Computed properties of MoFe3B4 (Pm)

MoFe3B4 was derived from MoMn3B4 (Pm; itself a constructed crystal) by replacing Mn by Fe.

How was it computed?
VASP relaxed the cell in PBEsol, with PBE PAW potentials (B, Fe, Mo_sv), a 520 eV cutoff, Gaussian smearing of 0.1 eV. That geometry also served for r2SCAN (Quantum ESPRESSO) and MGGAC (VASP). A copy was also relaxed with the machine-learned potential PET-OMat-S.

Computing times, on virtual CPUs of a shared Intel Xeon server
Method | k-points | One run
PBEsol (VASP) | 9×12×7 | not given
r2SCAN (Quantum ESPRESSO) | 9×12×7 | 16 min on 16 CPUs
MGGAC (VASP) | 9×12×7 | not given
RPA@PBEsol (VASP) | n/a | not given
PET-OMat-S | n/a | under 1 s on 1 CPU
PBEsol+DMFT (w2dynamics) | 12×8×6 | not given
One run is the wall time to compute the 8-atom cell from scratch, at fixed geometry with those k-points, plus any analysis of its bands, orbitals and charges, which differs between methods. The RPA's time for a cell covers about twenty starts of its program, on the primitive cell and several k-meshes, which count as one run. DMFT's k-points and times are for primitive cells, which can have fewer atoms, and one run covers its bands and all the iterations of its loop.

MGGAC is a meta-GGA whose exchange comes from a model hole and depends on the kinetic energy density alone. The density of states is a broadened average over interpolated bands, and can be 20% or more from the value at the Fermi level itself. Bulk MoFe3B4 was computed with parallel spins. At its relaxed geometry under PBEsol, one antiparallel start ends about 85 meV per magnetic atom higher, and no other order was tried.

Where are the atoms?
The crystal is monoclinic (Pm). Its primitive cell in fractional coordinates:
a, b, c = 4.17, 2.97, 5.489 Å; α, β, γ = 90°, 91.24°, 90°
B 0.5027 0 0.1557
B 0.2491 0 0.6318
B 0.7218 0.5 0.226
B 0.0211 0.5 0.6929
Fe 0.7464 0 0.5036
Fe 0.5056 0.5 0.8532
Fe 0.2478 0.5 0.3584
Mo 0.9988 0 0.9983

What is known of its stability?
At 0 K, PET-OMat-S finds no imaginary vibration in a supercell of 32 atoms. The RPA's numerical error is about 5 meV per atom in a crystal with a clear gap and 15 in one without (40 in a magnetic metal), or at times three times that, so it doesn't resolve smaller differences. Its formation energies count from magnetic elements whose own energies can be 0.1 to 0.2 eV per atom off. In RPA@PBEsol (VASP), at the PBEsol geometry and so with some strain energy, this crystal's formation energy from the elements is −0.288 eV/atom.

What does the calculation predict?
Property | Method and value
Formation energy (eV/atom) | PBEsol gives −0.416, PET-OMat-S gives −0.348
Spin moment per atom (μB) | PBEsol gives 0.56, r2SCAN gives 0.90, MGGAC gives 0.88
Volume per atom (Å³) | PBEsol gives 8.49, PET-OMat-S gives 8.74
Bulk modulus (GPa) | PET-OMat-S gives 237
Density of states at E_F (states/eV per atom) | PBEsol gives 0.67, r2SCAN gives 0.43, MGGAC gives 0.45

It has no band gap in PBEsol, and the states at the Fermi level are mainly Fe d. Dynamical mean-field theory (PBEsol+DMFT in w2dynamics; U = 6.6 eV and J = 0.82 eV on Fe d; U = 3.2 eV and J = 0.53 eV on Mo d) describes the paramagnet at 600 K. Such results depend on U and J. The paramagnet is a metal whose quasiparticles are damped, so its mass enhancement is rough. It has a mass enhancement of 2.3 and unscreened d moments of up to 1.1 μB.